Relaxed structures from a DFT study of these cases:
- H2 adsorbed on a full inhibitor layer of butylphosphonic acid (bound by BuPO3H2 → PC4H10O3* + ½ H2; 5.7 per nm²) on bare Ru(0001)
- the reaction C4H10O3P* + H2 → BuPO3H2 + H* at a full inhibitor layer of butylphosphonic acid (bound by BuPO3H2 → PC4H10O3* + ½ H2; 5.7 per nm²) on bare Ru(0001)

They can include metastable forms and reference structures, such as a clean host or a free molecule. Learned potentials proposed many of the starting structures, and made any amorphous part.

A slab (C36H90O27P9Ru100), relaxed in r2SCAN+rVV10 with the first 50 atoms held:
262
Lattice="13.485 0 0 -6.7425 11.6784 0 0 0 32.5" pbc="T T F"
Ru 0 1.557 6
Ru 2.697 1.557 6
Ru 5.394 1.557 6
Ru 8.091 1.557 6
Ru 10.788 1.557 6
Ru -1.349 3.893 6
Ru 1.348 3.893 6
Ru 4.045 3.893 6
Ru 6.742 3.893 6
Ru 9.439 3.893 6
Ru -2.697 6.229 6
Ru 0 6.229 6
Ru 2.697 6.229 6
Ru 5.394 6.229 6
Ru 8.091 6.229 6
Ru -4.046 8.564 6
Ru -1.349 8.564 6
Ru 1.348 8.564 6
Ru 4.045 8.564 6
Ru 6.742 8.564 6
Ru -5.394 10.9 6
Ru -2.697 10.9 6
Ru 0 10.9 6
Ru 2.697 10.9 6
Ru 5.394 10.9 6
Ru 1.348 0.779 8.126
Ru 4.045 0.779 8.126
Ru 6.742 0.779 8.126
Ru 9.439 0.779 8.126
Ru 12.136 0.779 8.126
Ru 0 3.114 8.126
Ru 2.697 3.114 8.126
Ru 5.394 3.114 8.126
Ru 8.091 3.114 8.126
Ru 10.788 3.114 8.126
Ru -1.349 5.45 8.126
Ru 1.348 5.45 8.126
Ru 4.045 5.45 8.126
Ru 6.742 5.45 8.126
Ru 9.439 5.45 8.126
Ru -2.697 7.786 8.126
Ru 0 7.786 8.126
Ru 2.697 7.786 8.126
Ru 5.394 7.786 8.126
Ru 8.091 7.786 8.126
Ru -4.046 10.121 8.126
Ru -1.349 10.121 8.126
Ru 1.348 10.121 8.126
Ru 4.045 10.121 8.126
Ru 6.742 10.121 8.126
Ru 5.396 1.554 10.241
Ru 10.788 1.554 10.243
Ru 4.039 3.899 10.25
Ru 0.006 1.561 10.26
Ru 2.698 1.556 10.253
Ru 8.092 1.563 10.252
Ru -1.349 3.887 10.268
Ru 1.343 3.898 10.26
Ru 6.751 3.893 10.255
Ru 9.428 3.892 10.27
Ru -2.702 6.22 10.26
Ru -0.001 6.224 10.261
Ru 2.69 6.235 10.266
Ru 5.394 6.233 10.25
Ru 8.092 6.234 10.258
Ru -4.051 8.564 10.258
Ru -1.344 8.564 10.251
Ru 1.353 8.561 10.268
Ru 4.045 8.565 10.262
Ru 6.743 8.57 10.264
Ru -5.393 10.898 10.269
Ru -2.69 10.894 10.256
Ru 0.007 10.89 10.251
Ru 2.705 10.887 10.26
Ru 5.399 10.895 10.265
Ru 1.366 0.787 12.299
Ru 4.061 0.782 12.269
Ru 6.739 0.754 12.261
Ru 9.428 0.758 12.263
Ru 12.13 0.798 12.267
Ru 0.003 3.109 12.315
Ru 2.689 3.111 12.274
Ru 5.382 3.114 12.257
Ru 8.07 3.097 12.327
Ru 10.771 3.096 12.288
Ru -1.362 5.443 12.3
Ru 6.736 5.446 12.278
Ru 1.349 5.464 12.303
Ru 4.046 5.472 12.292
Ru 9.423 5.455 12.302
Ru -2.691 7.774 12.267
Ru 0.001 7.767 12.281
Ru 2.717 7.805 12.321
Ru 5.397 7.785 12.258
Ru 8.076 7.797 12.306
Ru -4.029 10.123 12.292
Ru -1.316 10.116 12.293
Ru 1.367 10.109 12.289
Ru 4.066 10.098 12.323
Ru 6.755 10.13 12.326
O 9.231 0.635 14.31
O 12.052 0.801 14.304
O 4.124 0.783 14.396
O 2.643 3.134 14.411
O 10.672 3.096 14.371
O 5.157 3.229 14.448
O 6.642 5.277 14.362
O 1.391 5.389 14.424
O 9.45 5.398 14.441
O -0.142 7.671 14.364
O 8.16 7.939 14.41
O -1.186 10.026 14.431
O -3.873 10.17 14.442
O 6.772 0.662 14.474
O 7.966 2.89 14.547
H 4.161 3.025 14.55
O 0.107 3.254 14.497
O 4.115 5.509 14.543
O -2.605 7.912 14.459
O 4.309 10.069 14.472
O 3.009 7.755 14.59
H -3.342 8.564 14.597
O 6.75 10.439 14.58
O 1.629 0.596 14.75
H 5.853 0.914 14.735
H -0.845 4.448 14.669
O -1.54 5.206 14.683
H 3.422 6.839 14.725
H -5.833 11.479 14.719
P 8.116 1.44 14.936
P 1.43 3.933 14.909
P -1.191 8.601 14.918
P 5.361 11.09 14.902
P 10.539 4.479 14.961
P 5.366 4.752 14.954
P -3.708 11.58 14.986
H 5.502 8.516 15.077
H 8.201 5.78 15.608
H 1.157 6.567 15.644
O 5.882 7.777 15.606
O 1.529 9.605 15.55
P 7.46 7.728 15.698
P 2.264 8.369 15.867
O 7.823 6.343 16.343
H 11.979 1.807 16.409
O 1.449 7.124 16.417
H 8.301 0.013 16.716
C 8.359 1.109 16.686
H 9.195 3.917 16.731
C 1.528 3.993 16.705
C 10.244 4.237 16.724
C 5.524 4.435 16.719
C -1.411 8.457 16.699
H 7.737 9.851 16.714
H -2.222 11.259 16.724
C 5.219 11.381 16.688
C -3.298 11.464 16.738
H 9.415 1.363 16.838
H 6.575 4.149 16.801
H -2.483 8.641 16.826
H 4.952 3.515 16.888
H 2.363 4.66 16.942
H -1.276 7.39 16.899
H 4.232 9.214 16.86
H 4.152 11.281 16.912
H 0.024 1.198 16.952
H 1.791 2.994 17.045
H 10.821 3.359 17.02
H -0.077 5.406 16.995
H -4.422 8.729 17.02
C 7.974 8.828 17.007
C 12.428 1.096 17.106
H 3.553 1.901 17.123
H -0.538 3.724 17.123
C 3.441 8.561 17.21
H -3.779 10.588 17.166
H 5.738 10.593 17.242
C 0.241 4.439 17.389
H -3.54 6.272 17.399
H 3.889 7.588 17.403
H -0.593 10.33 17.443
C 3.147 1.001 17.598
H 6.454 1.547 17.629
H 5.58 6.419 17.584
H 2.063 1.141 17.655
C -3.042 5.36 17.735
C -0.657 9.276 17.734
C 7.523 1.739 17.789
H 7.644 2.825 17.787
C 5.172 5.435 17.807
H -1.981 5.593 17.833
H 0.367 8.924 17.799
H 4.083 5.546 17.867
H 2.301 10.062 18.265
C 7.418 8.483 18.387
H 6.335 8.645 18.403
C 12.059 1.432 18.55
C 2.817 9.121 18.488
H 7.577 7.42 18.598
H 11.008 1.166 18.715
H -1.362 2.513 18.698
H 4.805 0.792 18.938
C 0.365 4.528 18.911
H 2.059 8.428 18.865
C 3.714 0.872 19.007
H 8.812 4.757 18.98
H 2.134 5.798 18.954
H -2.378 9.486 18.997
C 7.961 1.196 19.146
C 5.715 4.942 19.144
C 9.885 4.946 19.093
H 6.809 4.955 19.089
H 0.617 6.666 19.084
C -1.351 9.114 19.084
H 7.786 0.116 19.165
H 9.046 1.323 19.23
H 4.609 10.051 19.194
H -5.485 10.379 19.217
H 0.839 3.614 19.286
H 5.439 3.892 19.278
H -1.441 8.042 19.294
H 3.519 2.997 19.42
H 10.328 3.987 19.39
H -0.638 4.549 19.352
C 1.134 5.752 19.389
H 0.489 1.004 19.457
H -4.327 9.096 19.476
C 8.085 9.319 19.474
H -3.368 11.609 19.453
C 12.921 0.751 19.601
C 3.856 9.356 19.575
H 6.095 11.343 19.553
H 4.377 8.415 19.775
C 3.325 2.037 19.907
H -3.785 6.95 19.897
H 2.261 2.008 20.148
H -0.664 10.887 20.13
C -3.371 5.98 20.185
H 6.208 1.777 20.297
C 7.296 1.857 20.344
C 5.254 5.752 20.344
H 5.61 6.782 20.282
H 0.378 9.481 20.341
C -0.662 9.802 20.251
H 7.544 2.92 20.391
H 4.163 5.779 20.409
H -2.304 6.123 20.374
H 1.236 5.761 20.477
H 12.639 1.056 20.612
H 2.737 10.839 20.696
H 3.874 2.024 20.851
C 7.512 9.07 20.861
H 6.446 9.304 20.895
C 3.269 9.9 20.869
H 9.646 5.681 21.126
H 7.63 8.022 21.148
H -1.164 9.577 21.194
H 7.622 1.395 21.279
H 5.634 5.329 21.277
H 2.561 9.193 21.308
H -5.472 9.681 21.614
H 4.048 10.091 21.612

A slab (C32H81O24P8Ru100), relaxed in r2SCAN+rVV10 with the first 50 atoms held:
245
Lattice="13.485 0 0 -6.7425 11.6784 0 0 0 32.5" pbc="T T F"
Ru 0 1.557 6
Ru 2.697 1.557 6
Ru 5.394 1.557 6
Ru 8.091 1.557 6
Ru 10.788 1.557 6
Ru -1.349 3.893 6
Ru 1.348 3.893 6
Ru 4.045 3.893 6
Ru 6.742 3.893 6
Ru 9.439 3.893 6
Ru -2.697 6.229 6
Ru 0 6.229 6
Ru 2.697 6.229 6
Ru 5.394 6.229 6
Ru 8.091 6.229 6
Ru -4.046 8.564 6
Ru -1.349 8.564 6
Ru 1.348 8.564 6
Ru 4.045 8.564 6
Ru 6.742 8.564 6
Ru -5.394 10.9 6
Ru -2.697 10.9 6
Ru 0 10.9 6
Ru 2.697 10.9 6
Ru 5.394 10.9 6
Ru 1.348 0.779 8.126
Ru 4.045 0.779 8.126
Ru 6.742 0.779 8.126
Ru 9.439 0.779 8.126
Ru 12.136 0.779 8.126
Ru 0 3.114 8.126
Ru 2.697 3.114 8.126
Ru 5.394 3.114 8.126
Ru 8.091 3.114 8.126
Ru 10.788 3.114 8.126
Ru -1.349 5.45 8.126
Ru 1.348 5.45 8.126
Ru 4.045 5.45 8.126
Ru 6.742 5.45 8.126
Ru 9.439 5.45 8.126
Ru -2.697 7.786 8.126
Ru 0 7.786 8.126
Ru 2.697 7.786 8.126
Ru 5.394 7.786 8.126
Ru 8.091 7.786 8.126
Ru -4.046 10.121 8.126
Ru -1.349 10.121 8.126
Ru 1.348 10.121 8.126
Ru 4.045 10.121 8.126
Ru 6.742 10.121 8.126
Ru 5.393 1.559 10.238
Ru 4.045 3.886 10.236
Ru 6.747 3.891 10.246
Ru 2.692 6.236 10.243
Ru 8.095 6.23 10.249
Ru 0.006 1.565 10.266
Ru 2.698 1.557 10.261
Ru 8.094 1.563 10.252
Ru 10.786 1.553 10.251
Ru -1.343 3.886 10.275
Ru 1.352 3.892 10.262
Ru 9.433 3.89 10.267
Ru -2.697 6.225 10.263
Ru -0.003 6.229 10.262
Ru 5.397 6.232 10.253
Ru -4.049 8.559 10.258
Ru -1.347 8.561 10.262
Ru 1.347 8.56 10.275
Ru 4.042 8.566 10.25
Ru 6.744 8.569 10.253
Ru -5.397 10.904 10.264
Ru -2.69 10.9 10.259
Ru 0.005 10.889 10.252
Ru 2.698 10.893 10.26
Ru 5.396 10.899 10.26
Ru 1.362 0.787 12.314
Ru 4.064 0.797 12.298
Ru 6.728 0.767 12.262
Ru 9.416 0.766 12.287
Ru 12.129 0.793 12.274
Ru 0.029 3.122 12.331
Ru 2.739 3.126 12.292
Ru 5.396 3.144 12.256
Ru 8.054 3.122 12.314
Ru 10.778 3.093 12.292
Ru -1.351 5.445 12.305
Ru 4.089 5.445 12.272
Ru 6.716 5.443 12.285
Ru 9.424 5.448 12.295
Ru 1.373 5.473 12.273
Ru -2.706 7.778 12.289
Ru -0.009 7.768 12.313
Ru 2.721 7.799 12.317
Ru 5.388 7.76 12.273
Ru 8.066 7.777 12.31
Ru -4.042 10.125 12.281
Ru -1.323 10.124 12.287
Ru 1.363 10.111 12.293
Ru 4.053 10.099 12.299
Ru 6.742 10.112 12.304
H 5.369 6.215 13.395
O 12.026 0.769 14.32
O 9.173 0.727 14.364
O 10.699 3.081 14.389
O 2.818 3.268 14.392
O 9.522 5.387 14.426
O 1.565 5.488 14.378
O 8.035 7.841 14.423
O -1.217 10.079 14.402
O 4.214 10.06 14.4
O -3.971 10.201 14.39
O 1.527 0.664 14.493
O 6.709 0.723 14.456
O 4.084 0.757 14.457
O 7.876 2.976 14.472
O 0.246 3.388 14.538
O -0.235 7.71 14.464
O -2.694 8 14.526
H 2.427 6.627 14.625
H -3.41 8.704 14.611
O 6.664 10.394 14.637
H -6.142 11.17 14.639
H 5.764 0.854 14.743
H -0.729 4.45 14.671
O -1.475 5.197 14.653
O 2.869 7.566 14.654
H 5.224 7.201 14.839
P 8.026 1.534 14.923
P 1.61 4.026 14.91
P 5.22 11.06 14.915
P -3.894 11.654 14.91
P 10.619 4.473 14.96
P -1.288 8.685 14.958
H 8.236 5.467 15.238
P 7.269 7.324 15.594
O 5.719 7.571 15.601
O 1.714 9.701 15.555
O 7.462 5.788 15.817
H 0.586 7.138 15.783
P 2.265 8.381 15.903
H 11.853 1.747 16.46
O 1.233 7.327 16.512
C 8.125 1.43 16.708
C 1.762 4.191 16.696
C 10.355 4.327 16.733
C 5.007 11.312 16.686
C -3.882 11.438 16.697
H 9.314 3.995 16.816
C -1.419 8.734 16.761
H 3.925 11.243 16.846
H 9.164 1.705 16.927
H 2.418 5.052 16.852
H 4.371 8.831 16.918
H 7.34 9.221 16.933
H -4.747 10.808 16.925
H -2.999 10.827 16.898
H 8.025 0.369 16.963
H -0.129 1.047 16.979
H 7.052 3.288 16.979
H -0.051 5.284 17.01
H -4.646 8.316 17.039
H -2.495 8.789 16.967
C 12.271 0.998 17.136
H 2.283 3.316 17.073
H -0.224 3.546 17.145
H 10.979 3.506 17.091
H -1.097 7.761 17.135
C 7.75 8.215 17.066
H 3.598 1.711 17.248
H -3.517 6.396 17.207
C 3.456 8.351 17.245
H 5.473 10.493 17.242
H -1.051 10.823 17.193
H 0.368 9.828 17.255
C 0.427 4.385 17.404
H 3.701 7.298 17.423
H 6.165 1.873 17.511
C 7.165 2.325 17.49
H -1.865 5.889 17.478
C -0.688 9.84 17.517
C 2.867 0.977 17.606
H 1.887 1.461 17.568
C -2.904 5.57 17.581
H 6.212 7.415 18.354
C 7.292 7.598 18.383
H 2.799 10.075 18.356
H 7.764 6.619 18.506
C 2.906 8.996 18.514
C 11.939 1.323 18.589
H 10.852 1.273 18.733
H 1.902 8.617 18.731
H -1.259 2.36 18.791
C 7.659 2.565 18.913
H 8.66 3.006 18.859
C 0.54 4.49 18.922
C 3.196 0.586 19.043
H 0.897 6.621 19.022
C -0.868 9.676 19.021
H 4.223 0.212 19.066
C 10.285 5.324 19.057
H 2.368 5.664 19.067
H 6.587 4.427 19.192
H 9.21 5.172 19.197
H 0.992 3.571 19.309
H -0.469 4.532 19.345
H -0.484 8.693 19.317
H -1.938 9.665 19.269
H -4.178 11.418 19.342
H 0.228 0.404 19.425
H 7.783 1.608 19.429
H 10.761 4.386 19.366
C 1.331 5.697 19.409
H -4.793 8.751 19.538
H 4.827 9.052 19.471
H 7.088 9.437 19.477
H 5.531 11.067 19.52
H 6.201 0.073 19.56
C 12.632 0.416 19.597
H -3.141 7.414 19.625
C 7.628 8.489 19.573
H 0.909 10.759 19.616
H 3.51 2.638 19.675
C 6.738 3.476 19.71
C 3.806 8.74 19.716
H 5.756 3.016 19.844
C -0.163 10.76 19.821
C -2.71 6.462 19.94
H -1.624 6.563 19.875
H 3.857 7.659 19.896
C 3.036 1.723 20.041
H 1.982 1.948 20.215
H 1.343 5.749 20.5
H 12.459 0.745 20.623
H 7.14 3.691 20.702
H 3.296 10.535 20.817
C 7.3 7.831 20.905
H -0.299 10.626 20.897
H 3.484 1.476 21.005
H -2.97 6.306 20.989
H 7.872 6.908 21.032
H 6.24 7.572 20.961
C 3.334 9.453 20.974
H 2.33 9.125 21.255
H 7.53 8.487 21.746
H 3.999 9.263 21.818

A molecule (C4H11O3P), relaxed in r2SCAN+rVV10:
19
C4H11O3P
H 1.141 -1.709 -3.705
C -0.302 1.175 2.762
C 0.068 0.003 1.864
C -0.066 0.343 0.384
C 0.304 -0.835 -0.518
P 0.239 -0.425 -2.256
O 0.539 -1.831 -2.963
O -1.328 -0.182 -2.488
O 1.087 0.671 -2.742
H -0.196 0.92 3.817
H 0.337 2.038 2.561
H -1.336 1.484 2.595
H -0.567 -0.858 2.096
H 1.097 -0.311 2.068
H -1.093 0.653 0.171
H 0.574 1.197 0.143
H 1.326 -1.172 -0.319
H -0.356 -1.69 -0.346
H -1.469 0.529 -3.123

A slab (C32H81O24P8Ru100), relaxed in r2SCAN+rVV10 with the first 50 atoms held:
245
Lattice="13.485 0 0 -6.7425 11.6784 0 0 0 32.5" pbc="T T F"
Ru 0 1.557 6
Ru 2.697 1.557 6
Ru 5.394 1.557 6
Ru 8.091 1.557 6
Ru 10.788 1.557 6
Ru -1.348 3.893 6
Ru 1.348 3.893 6
Ru 4.045 3.893 6
Ru 6.742 3.893 6
Ru 9.44 3.893 6
Ru -2.697 6.228 6
Ru 0 6.228 6
Ru 2.697 6.228 6
Ru 5.394 6.228 6
Ru 8.091 6.228 6
Ru -4.045 8.564 6
Ru -1.348 8.564 6
Ru 1.348 8.564 6
Ru 4.045 8.564 6
Ru 6.742 8.564 6
Ru -5.394 10.9 6
Ru -2.697 10.9 6
Ru 0 10.9 6
Ru 2.697 10.9 6
Ru 5.394 10.9 6
Ru 1.348 0.779 8.126
Ru 4.045 0.779 8.126
Ru 6.742 0.779 8.126
Ru 9.44 0.779 8.126
Ru 12.136 0.779 8.126
Ru 0 3.114 8.126
Ru 2.697 3.114 8.126
Ru 5.394 3.114 8.126
Ru 8.091 3.114 8.126
Ru 10.788 3.114 8.126
Ru -1.348 5.45 8.126
Ru 1.348 5.45 8.126
Ru 4.045 5.45 8.126
Ru 6.742 5.45 8.126
Ru 9.44 5.45 8.126
Ru -2.697 7.786 8.126
Ru 0 7.786 8.126
Ru 2.697 7.786 8.126
Ru 5.394 7.786 8.126
Ru 8.091 7.786 8.126
Ru -4.045 10.121 8.126
Ru -1.348 10.121 8.126
Ru 1.348 10.121 8.126
Ru 4.045 10.121 8.126
Ru 6.742 10.121 8.126
Ru 5.392 1.554 10.231
Ru 4.043 3.89 10.244
Ru 6.748 3.891 10.248
Ru 2.689 6.241 10.242
Ru 8.094 6.233 10.237
Ru -4.044 8.562 10.247
Ru 0.008 10.888 10.249
Ru 0.001 1.565 10.27
Ru 2.697 1.557 10.262
Ru 8.099 1.557 10.253
Ru 10.783 1.551 10.26
Ru -1.346 3.887 10.276
Ru 1.347 3.89 10.262
Ru 9.435 3.89 10.262
Ru -2.698 6.225 10.259
Ru -0.004 6.229 10.263
Ru 5.394 6.231 10.252
Ru -1.344 8.562 10.26
Ru 1.352 8.56 10.277
Ru 4.045 8.561 10.271
Ru 6.739 8.571 10.264
Ru -5.398 10.904 10.263
Ru -2.688 10.902 10.256
Ru 2.702 10.892 10.273
Ru 5.394 10.899 10.268
Ru 1.361 0.788 12.312
Ru 4.063 0.802 12.3
Ru 6.726 0.765 12.253
Ru 9.414 0.762 12.314
Ru 12.12 0.789 12.283
Ru 0.016 3.122 12.333
Ru 2.724 3.121 12.29
Ru 5.39 3.142 12.262
Ru 8.061 3.114 12.299
Ru 10.769 3.1 12.296
Ru -1.359 5.446 12.305
Ru 4.077 5.442 12.26
Ru 6.723 5.438 12.269
Ru 1.365 5.466 12.277
Ru 9.419 5.453 12.289
Ru -2.703 7.781 12.278
Ru -0.005 7.77 12.311
Ru 2.716 7.792 12.325
Ru 5.402 7.75 12.297
Ru 8.082 7.79 12.278
Ru -4.034 10.132 12.271
Ru -1.321 10.125 12.288
Ru 1.362 10.112 12.293
Ru 4.057 10.094 12.315
Ru 6.753 10.129 12.302
H 5.369 4.677 13.391
O 11.946 0.759 14.338
O 6.673 0.743 14.42
O 9.141 0.738 14.445
O 7.865 2.99 14.418
O 10.654 3.108 14.392
O 2.767 3.238 14.378
O 9.448 5.413 14.433
O 1.53 5.463 14.397
O 8.105 7.952 14.364
O -1.213 10.072 14.415
O -3.954 10.215 14.368
O 1.537 0.677 14.505
O 4.087 0.77 14.496
O 0.191 3.376 14.539
O -0.224 7.71 14.47
O -2.689 7.983 14.509
O 4.347 9.946 14.491
H 2.374 6.595 14.604
O 2.789 7.554 14.611
H -3.42 8.661 14.606
H 5.72 0.838 14.711
H -0.804 4.477 14.694
O -1.538 5.221 14.685
H -6.104 11.29 14.7
O 5.57 7.681 14.77
H 5.151 8.614 14.754
O 6.704 10.478 14.774
P 7.971 1.56 14.922
P 1.564 3.992 14.907
P -3.886 11.65 14.921
P 10.545 4.497 14.964
H 7.98 5.518 15.033
P -1.291 8.673 14.958
P 5.244 11.085 14.985
P 7.044 7.417 15.268
O 7.1 5.861 15.404
O 1.78 9.694 15.649
H 0.583 7.113 15.804
P 2.276 8.334 15.909
H 11.95 1.785 16.526
H 6.742 3.478 16.513
O 1.234 7.297 16.531
C 7.8 1.609 16.71
C 1.758 4.085 16.692
C 10.27 4.344 16.735
C -3.957 11.33 16.698
C 4.913 11.368 16.727
H 5.698 2.109 16.77
H 9.214 4.061 16.82
C -1.427 8.687 16.761
H -4.905 10.794 16.825
H 3.817 11.391 16.781
H 2.48 4.889 16.863
C 7.329 8.136 16.893
H 8.4 8.371 16.873
H 4.448 8.676 16.881
H 6.82 9.103 16.929
H -3.173 10.588 16.864
H 2.241 3.157 17
H -2.501 8.69 16.984
H 7.647 0.586 17.066
H 8.752 1.96 17.122
C 6.65 2.552 17.089
H 10.855 3.487 17.081
H -1.061 7.72 17.112
H -0.139 0.964 17.175
C 12.25 1.003 17.228
H -0.255 3.557 17.195
H 0.053 5.286 17.181
C 3.521 8.205 17.201
H 0.305 9.906 17.157
H -3.523 6.416 17.27
H 3.727 7.137 17.338
H 5.249 10.515 17.323
H -1.202 10.767 17.313
C 0.474 4.322 17.476
H -1.878 5.85 17.466
C -0.718 9.805 17.522
H 3.788 1.358 17.568
C -2.922 5.56 17.601
H 2.036 1.402 17.703
C 2.903 0.739 17.752
H 7.498 6.31 18.022
C 7.012 7.287 18.117
H 5.559 4.786 18.235
H 5.938 7.09 18.18
H 2.94 9.917 18.371
C 2.999 8.83 18.496
C 6.575 2.906 18.568
H 4.472 3.447 18.573
H 10.718 1.331 18.703
C 11.815 1.342 18.651
H 1.975 8.491 18.678
C 5.438 3.885 18.84
H -1.362 2.366 18.883
H 7.529 3.35 18.878
C 0.68 4.304 18.989
C -0.721 9.53 19.021
C 2.984 0.115 19.144
H 2.631 5.264 19.106
C 10.312 5.274 19.078
H 6.453 2.002 19.174
H 9.237 5.145 19.245
H 1.269 6.379 19.172
H -0.176 8.596 19.207
H -2.917 11.095 19.163
H 1.061 3.32 19.286
H 10.771 4.311 19.333
H 8.561 8.173 19.305
H -4.655 11.183 19.307
C 7.487 7.975 19.392
H -1.745 9.343 19.367
H -0.294 4.412 19.48
C 1.617 5.394 19.494
H 4.877 8.834 19.541
H 7.013 8.961 19.472
H 0.915 10.869 19.497
H 5.334 11.051 19.546
H -0.003 0.43 19.687
C 12.389 0.407 19.707
H -3.039 7.334 19.748
C 3.85 8.493 19.71
H -0.683 11.583 19.702
H 3.904 7.403 19.815
C -0.106 10.663 19.827
H 5.392 4.182 19.89
H -1.535 6.435 19.889
C -2.621 6.356 19.993
H 4.048 1.722 20.139
C 3.141 1.127 20.269
H 2.296 1.82 20.304
H 1.681 5.391 20.585
H 7.695 6.184 20.595
C 7.206 7.16 20.646
H 12.068 0.69 20.712
H 6.135 6.984 20.766
H 3.258 10.198 20.913
H -0.074 10.435 20.895
H -2.844 6.152 21.043
C 3.304 9.109 20.991
H 3.204 0.632 21.241
H 2.291 8.75 21.191
H 7.566 7.668 21.543
H 3.925 8.861 21.854
